Relaxed surfaces of HfRhAu2 (Pmmn)

Miller indices refer to the conventional cell with roughly a = 4.8 Å, b = 5.5 Å, c = 5.2 Å. A slab's termination, or an adsorbate's site, needn't be the most stable one. Unless it was free, the lattice is the bulk crystal's, which may come from another functional.

A (001) slab (8 Au, 4 Hf and 4 Rh atoms), relaxed in RPBE:
16
Lattice="4.8244 0 0 0 5.5745 0 0 0 23.8882" pbc="T T F"
Au 1.206 2.795 7.525
Au 1.206 5.567 7.525
Rh 3.618 4.181 8.532
Hf 3.618 1.394 8.632
Hf 1.206 4.181 10.016
Rh 1.206 1.394 10.112
Au 3.618 2.791 11.148
Au 3.618 5.571 11.148
Au 1.206 0.004 12.74
Au 1.206 2.783 12.74
Rh 3.618 4.181 13.776
Hf 3.618 1.394 13.872
Hf 1.206 4.181 15.256
Rh 1.206 1.394 15.356
Au 3.618 0.008 16.364
Au 3.618 2.779 16.364

A (001) slab with H added as an adsorbate (16 Au, 1 H, 8 Hf and 8 Rh atoms), relaxed in RPBE with the first 20 atoms held:
33
Lattice="4.8244 5.5745 0 -4.8244 5.5745 0 0 0 23.8882" pbc="T T F"
Au 1.206 2.795 6.275
Au -3.618 5.567 6.275
Au 1.206 5.567 6.275
Au 1.206 8.37 6.275
Rh -1.206 4.181 7.282
Rh 3.618 4.181 7.282
Hf -1.206 1.394 7.382
Hf -1.206 6.968 7.382
Hf -3.618 4.181 8.766
Hf 1.206 4.181 8.766
Rh 1.206 1.394 8.862
Rh 1.206 6.968 8.862
Au -1.206 2.791 9.898
Au -1.206 5.571 9.898
Au 3.618 5.571 9.898
Au -1.206 8.366 9.898
Au 1.206 2.783 11.49
Au -3.618 5.578 11.49
Au 1.206 5.578 11.49
Au 1.206 8.358 11.49
Rh -1.206 4.181 12.525
Rh 3.618 4.181 12.525
Hf -1.191 6.968 12.615
Hf 3.603 6.968 12.614
Hf -3.616 4.181 14.002
Hf 1.209 4.181 14.002
Rh 1.207 6.968 14.095
Rh 1.202 1.394 14.152
Au -1.27 2.784 15.102
Au -1.142 5.579 15.102
Au 3.554 5.578 15.102
Au -1.142 8.357 15.102
H 1.184 1.394 15.756

A (001) slab with H added as an adsorbate (16 Au, 1 H, 8 Hf and 8 Rh atoms), relaxed in RPBE with the first 20 atoms held:
33
Lattice="4.8244 5.5745 0 -4.8244 5.5745 0 0 0 23.8882" pbc="T T F"
Au 1.206 2.795 6.275
Au -3.618 5.567 6.275
Au 1.206 5.567 6.275
Au 1.206 8.37 6.275
Rh -1.206 4.181 7.282
Rh 3.618 4.181 7.282
Hf -1.206 1.394 7.382
Hf -1.206 6.968 7.382
Hf -3.618 4.181 8.766
Hf 1.206 4.181 8.766
Rh 1.206 1.394 8.862
Rh 1.206 6.968 8.862
Au -1.206 2.791 9.898
Au -1.206 5.571 9.898
Au 3.618 5.571 9.898
Au -1.206 8.366 9.898
Au 1.206 2.783 11.49
Au -3.618 5.578 11.49
Au 1.206 5.578 11.49
Au 1.206 8.358 11.49
Rh -1.203 4.173 12.533
Rh -1.21 9.748 12.533
Hf -1.195 6.975 12.611
Hf 3.608 6.975 12.611
Hf 1.206 4.18 14.011
Hf 1.206 9.723 14.013
Rh -3.618 6.936 14.072
Rh 1.206 6.935 14.103
Au -1.285 2.768 15.116
Au -1.156 5.565 15.104
Au 3.568 5.565 15.104
Au -1.127 8.342 15.116
H 1.206 2.3 15.462

A (001) slab with CO added as an adsorbate (16 Au, 1 C, 8 Hf, 1 O and 8 Rh atoms), relaxed in RPBE with the first 20 atoms held:
34
Lattice="4.8244 5.5745 0 -4.8244 5.5745 0 0 0 23.8882" pbc="T T F"
Au 1.206 2.795 6.275
Au -3.618 5.567 6.275
Au 1.206 5.567 6.275
Au 1.206 8.37 6.275
Rh -1.206 4.181 7.282
Rh 3.618 4.181 7.282
Hf -1.206 1.394 7.382
Hf -1.206 6.968 7.382
Hf -3.618 4.181 8.766
Hf 1.206 4.181 8.766
Rh 1.206 1.394 8.862
Rh 1.206 6.968 8.862
Au -1.206 2.791 9.898
Au -1.206 5.571 9.898
Au 3.618 5.571 9.898
Au -1.206 8.366 9.898
Au 1.206 2.783 11.49
Au -3.618 5.578 11.49
Au 1.206 5.578 11.49
Au 1.206 8.358 11.49
Rh -1.206 4.181 12.508
Rh 3.618 4.181 12.508
Hf -1.167 6.968 12.589
Hf 3.58 6.968 12.589
Hf 1.207 4.203 13.992
Hf 1.207 9.733 13.992
Rh 1.207 6.968 14.074
Rh 1.206 1.393 14.276
Au -1.318 2.79 15.072
Au -1.092 5.571 15.072
Au 3.506 5.571 15.072
Au -1.092 8.365 15.072
C 1.207 1.397 16.158
O 1.207 1.394 17.323
